Relaxed structures: I4/mmm MoSi2(110) on Pm-3m SrHg(110)

5 cells of MoSi2(110) on 4 of SrHg(110), with [3-31] along [001]; the film is strained by +0.9% and −1.1% in the plane and +0.1% along its normal. The learned potential PET-MAD placed the film on the substrate, for up to three pairs of terminations. DFT then relaxed up to 6 Å on each side of the interface, with the rest of the substrate held and the rest of the film rigid, and the same atoms of each slab alone.

The interface (20 Hg, 30 Mo, 60 Si and 20 Sr atoms), relaxed in r2SCAN+rVV10:
130
Lattice="-7.8972 0 0 -3.9486 -11.1684 0 0 0 38.4" pbc="T T F"
Sr -7.901 -5.586 6.614
Sr -3.952 -5.586 6.614
Sr -3.952 -0.002 6.614
Sr -0.003 -0.002 6.614
Hg -9.88 -8.379 6.79
Hg -5.931 -8.379 6.79
Hg -5.931 -2.795 6.79
Hg -1.982 -2.795 6.79
Hg -9.873 -11.166 9.382
Hg -5.924 -11.166 9.382
Hg -5.924 -5.582 9.382
Hg -1.975 -5.582 9.382
Sr -7.897 -8.377 9.474
Sr -3.948 -8.377 9.474
Sr -7.897 -2.793 9.474
Sr -3.948 -2.793 9.474
Hg -9.872 -8.376 12.228
Hg -5.923 -8.376 12.228
Sr -7.897 -5.584 12.228
Sr -3.949 -5.584 12.228
Hg -5.923 -2.792 12.228
Hg -1.974 -2.792 12.228
Sr -3.949 0 12.228
Sr 0 0 12.228
Hg -5.928 -11.108 14.975
Sr -7.924 -8.372 14.978
Sr -3.924 -8.377 14.979
Hg -5.922 -5.643 14.974
Hg -1.978 -5.508 14.957
Sr -7.898 -2.79 14.995
Sr -3.949 -2.79 15.001
Hg -5.923 -0.074 14.956
Sr -7.897 -11.086 17.715
Sr -3.952 -11.092 17.744
Hg -5.928 -8.37 17.716
Sr -3.956 -5.654 17.715
Sr -7.902 -5.648 17.744
Hg -5.951 -2.812 17.884
Hg -1.952 -2.759 17.882
Hg -9.875 -8.37 17.959
Si -3.376 -8.413 20.349
Si -8.484 -8.338 20.351
Si -8.559 -3.892 20.507
Si -3.341 -3.939 20.496
Si -7.25 -1.691 20.504
Si -4.57 -1.643 20.493
Mo -9.87 -10.605 20.574
Si -7.271 -10.616 20.641
Si -4.601 -10.594 20.636
Mo -5.931 -8.376 20.559
Si -7.259 -6.158 20.634
Mo -9.888 -6.146 20.575
Si -4.59 -6.135 20.641
Mo -5.925 -3.924 20.58
Mo -1.987 -1.658 20.58
Si -9.231 -9.494 22.741
Si -2.631 -7.258 22.741
Si -6.578 -9.476 22.786
Mo -3.955 -9.489 22.819
Mo -7.905 -7.264 22.819
Si -5.283 -7.277 22.786
Si -9.237 -5.037 22.759
Si -6.581 -5.013 22.789
Mo -3.956 -5.023 22.832
Mo -7.904 -2.792 22.803
Si -5.279 -2.803 22.757
Si -2.633 -2.78 22.757
Mo -3.957 -0.561 22.832
Si -1.331 -0.571 22.79
Si -6.573 -0.547 22.758
Si -4.603 -10.601 25.044
Si -8.561 -8.372 25.05
Si -7.257 -6.152 25.046
Si -8.557 -3.902 25.044
Si -7.252 -1.683 25.044
Mo -9.879 -10.61 25.062
Si -7.255 -10.618 25.052
Mo -5.93 -8.376 25.069
Si -3.3 -8.381 25.05
Mo -9.877 -6.141 25.062
Si -4.606 -6.135 25.051
Mo -5.932 -3.907 25.066
Si -3.302 -3.913 25.055
Si -4.61 -1.671 25.055
Mo -1.979 -1.676 25.066
Si -9.224 -9.505 27.317
Si -6.584 -9.478 27.319
Mo -3.956 -9.493 27.318
Mo -7.904 -7.26 27.318
Si -5.276 -7.271 27.317
Si -2.635 -7.244 27.319
Si -9.224 -5.038 27.317
Si -6.584 -5.01 27.319
Mo -3.956 -5.026 27.318
Mo -7.904 -2.792 27.318
Si -5.276 -2.804 27.317
Si -2.635 -2.776 27.319
Mo -3.956 -0.559 27.318
Si -1.327 -0.57 27.317
Si -6.584 -0.543 27.319
Mo -9.876 -10.61 29.545
Mo -5.928 -8.376 29.545
Mo -9.876 -6.143 29.545
Mo -5.928 -3.909 29.545
Mo -1.979 -1.675 29.545
Si -7.25 -10.616 29.584
Si -4.604 -10.601 29.586
Si -8.553 -8.367 29.586
Si -3.302 -8.382 29.584
Si -7.25 -6.148 29.584
Si -4.604 -6.133 29.586
Si -8.553 -3.9 29.586
Si -3.302 -3.915 29.584
Si -7.25 -1.681 29.584
Si -4.604 -1.666 29.586
Mo -3.948 -9.493 31.73
Mo -7.897 -7.259 31.73
Mo -3.948 -5.025 31.73
Mo -7.897 -2.792 31.73
Mo -3.948 -0.558 31.73
Si -9.235 -9.509 31.816
Si -6.561 -9.475 31.816
Si -5.286 -7.275 31.816
Si -2.612 -7.242 31.816
Si -9.235 -5.042 31.816
Si -6.561 -5.008 31.816
Si -5.286 -2.808 31.816
Si -2.612 -2.774 31.816
Si -1.338 -0.574 31.816
Si -6.561 -0.54 31.816

The strained slab of I4/mmm MoSi2(110) alone (30 Mo and 60 Si atoms), relaxed in r2SCAN+rVV10:
90
Lattice="-7.8972 0 0 -3.9486 -11.1684 0 0 0 25.6" pbc="T T F"
Si -7.303 -10.644 7.141
Si -4.564 -10.579 7.141
Si -3.354 -8.41 7.141
Si -8.512 -8.345 7.141
Si -7.303 -6.177 7.141
Si -4.564 -6.112 7.141
Si -8.512 -3.878 7.141
Si -3.354 -3.943 7.141
Si -7.303 -1.709 7.141
Si -4.564 -1.644 7.141
Mo -9.882 -10.611 7.224
Mo -5.934 -8.378 7.225
Mo -9.882 -6.144 7.225
Mo -5.934 -3.911 7.225
Mo -1.985 -1.677 7.225
Si -9.237 -9.509 9.382
Si -6.579 -9.481 9.382
Mo -3.959 -9.495 9.425
Mo -7.908 -7.261 9.425
Si -5.289 -7.275 9.382
Si -2.63 -7.247 9.382
Si -9.237 -5.041 9.382
Si -6.579 -5.013 9.382
Mo -3.959 -5.027 9.425
Mo -7.908 -2.794 9.425
Si -5.289 -2.808 9.382
Si -2.63 -2.78 9.382
Mo -3.959 -0.56 9.425
Si -1.34 -0.574 9.382
Si -6.579 -0.546 9.382
Mo -9.882 -10.611 11.668
Si -7.256 -10.617 11.664
Si -4.611 -10.605 11.664
Si -8.56 -8.371 11.664
Mo -5.934 -8.377 11.668
Si -3.307 -8.384 11.664
Si -7.256 -6.15 11.664
Mo -9.882 -6.144 11.668
Si -4.611 -6.137 11.664
Si -8.56 -3.904 11.664
Mo -5.934 -3.91 11.668
Si -3.307 -3.916 11.664
Si -7.256 -1.683 11.664
Si -4.611 -1.67 11.664
Mo -1.985 -1.676 11.668
Si -9.229 -9.507 13.922
Si -6.588 -9.479 13.924
Mo -3.96 -9.495 13.922
Mo -7.908 -7.261 13.922
Si -5.28 -7.273 13.922
Si -2.639 -7.245 13.924
Si -9.229 -5.039 13.922
Si -6.588 -5.012 13.924
Mo -3.96 -5.027 13.922
Mo -7.908 -2.794 13.922
Si -5.28 -2.805 13.922
Si -2.639 -2.778 13.924
Mo -3.96 -0.56 13.922
Si -1.331 -0.572 13.922
Si -6.588 -0.544 13.924
Mo -9.88 -10.612 16.149
Mo -5.932 -8.378 16.149
Mo -9.88 -6.144 16.149
Mo -5.932 -3.911 16.149
Mo -1.983 -1.677 16.149
Si -7.255 -10.617 16.188
Si -4.608 -10.602 16.19
Si -8.557 -8.368 16.19
Si -3.306 -8.384 16.188
Si -7.255 -6.15 16.188
Si -4.608 -6.135 16.19
Si -8.557 -3.901 16.19
Si -3.306 -3.916 16.188
Si -7.254 -1.683 16.188
Si -4.608 -1.667 16.19
Mo -3.952 -9.494 18.334
Mo -7.901 -7.26 18.334
Mo -3.952 -5.027 18.334
Mo -7.901 -2.793 18.334
Mo -3.952 -0.559 18.334
Si -9.239 -9.51 18.42
Si -6.565 -9.477 18.421
Si -5.29 -7.277 18.42
Si -2.617 -7.243 18.421
Si -9.239 -5.043 18.42
Si -6.565 -5.009 18.421
Si -5.29 -2.809 18.42
Si -2.617 -2.776 18.421
Si -1.342 -0.576 18.42
Si -6.565 -0.542 18.421
